Relaxed point defects in AlSbZnTe (Pmn21)

Each is one defect in a periodic cell, named by the atoms that it adds and removes. Nearby atoms may have rearranged, and its site needn't be the most stable one. Unless it was free, the lattice is the bulk crystal's, which may come from another functional.

Zn in place of one Al atom (Al23Sb24Te24Zn25, charge -1), relaxed in r2SCAN:
96
Lattice="0 8.6945 -12.2828 0 -8.6945 -12.2828 -13.0477 8.6945 0" pbc="T T T"
Sb -2.144 1.115 -23.092
Te -6.523 5.405 -23.001
Zn -6.525 3.183 -21.49
Zn -2.184 3.155 -21.504
Al -10.865 7.677 -21.538
Sb -0.001 -1.098 -20.01
Sb -8.694 7.589 -19.998
Te -8.704 3.292 -19.923
Te -4.358 3.296 -19.92
Al -4.354 1.06 -18.453
Al -0.001 1.061 -18.462
Al -8.694 9.754 -18.452
Zn -0.001 -3.168 -18.425
Zn -8.696 5.518 -18.42
Zn -4.352 5.512 -18.419
Te -2.178 -3.288 -16.861
Sb -6.526 1.114 -16.922
Sb -2.175 1.109 -16.93
Te -10.871 5.408 -16.863
Te -2.179 5.403 -16.862
Sb -10.874 9.804 -16.93
Te -6.525 5.41 -16.847
Al -6.532 -1.052 -15.373
Al -2.173 -1.059 -15.387
Zn -2.171 3.186 -15.353
Al -10.876 7.637 -15.387
Al -6.517 7.643 -15.372
Al -2.145 7.63 -15.369
Zn -10.879 11.881 -15.354
Zn -10.912 3.198 -15.329
Zn -6.536 3.187 -15.339
Sb -8.71 -1.099 -13.854
Sb -4.347 -1.107 -13.857
Sb 0 -1.104 -13.855
Sb -8.701 7.587 -13.855
Sb -4.339 7.594 -13.853
Te -13.046 3.291 -13.78
Te -8.709 3.289 -13.779
Te -4.347 3.293 -13.786
Te -0.002 3.294 -13.782
Te -8.704 11.989 -13.785
Zn -4.336 -3.186 -12.278
Zn -13.046 1.053 -12.313
Al -8.72 1.059 -12.282
Al -4.343 1.06 -12.312
Al 0 1.061 -12.32
Zn -13.045 5.484 -12.314
Zn -8.709 5.509 -12.276
Zn -4.341 5.517 -12.277
Zn -0.007 5.54 -12.305
Al -8.705 9.755 -12.312
Al -4.328 9.752 -12.282
Zn -8.712 14.215 -12.278
Sb -10.903 1.115 -10.808
Sb -6.517 1.113 -10.792
Sb -2.17 1.112 -10.785
Sb -10.878 9.806 -10.785
Sb -6.531 9.807 -10.792
Te -2.164 -3.293 -10.712
Te -10.881 5.402 -10.712
Te -6.525 5.405 -10.715
Te -2.174 5.418 -10.707
Te -10.881 14.113 -10.71
Al -2.186 7.678 -9.255
Al -6.523 -1.053 -9.245
Al -2.173 -1.062 -9.245
Zn -10.86 3.156 -9.221
Zn -6.524 3.183 -9.208
Zn -2.174 3.194 -9.212
Al -10.876 7.632 -9.244
Al -6.527 7.642 -9.245
Zn -10.879 11.89 -9.213
Sb -4.349 -1.104 -7.715
Sb -0.001 -1.101 -7.71
Sb -8.7 7.589 -7.715
Sb -4.356 7.589 -7.715
Te -13.046 3.294 -7.649
Te -8.689 3.296 -7.635
Te -4.348 3.292 -7.639
Te -0.002 3.294 -7.637
Al -4.342 1.059 -6.162
Al -0.001 1.062 -6.157
Al -8.707 9.753 -6.163
Zn 0 -3.187 -6.14
Zn -8.695 5.512 -6.135
Zn -4.351 5.518 -6.136
Sb -6.523 1.114 -4.639
Sb -2.175 1.116 -4.629
Te -10.869 5.403 -4.58
Te -6.523 5.41 -4.564
Sb -10.874 9.809 -4.63
Zn -6.514 3.187 -3.055
Al -10.904 7.629 -3.086
Zn -2.134 3.198 -3.041
Sb -0.001 -1.074 -1.557
Te -4.339 3.288 -1.497
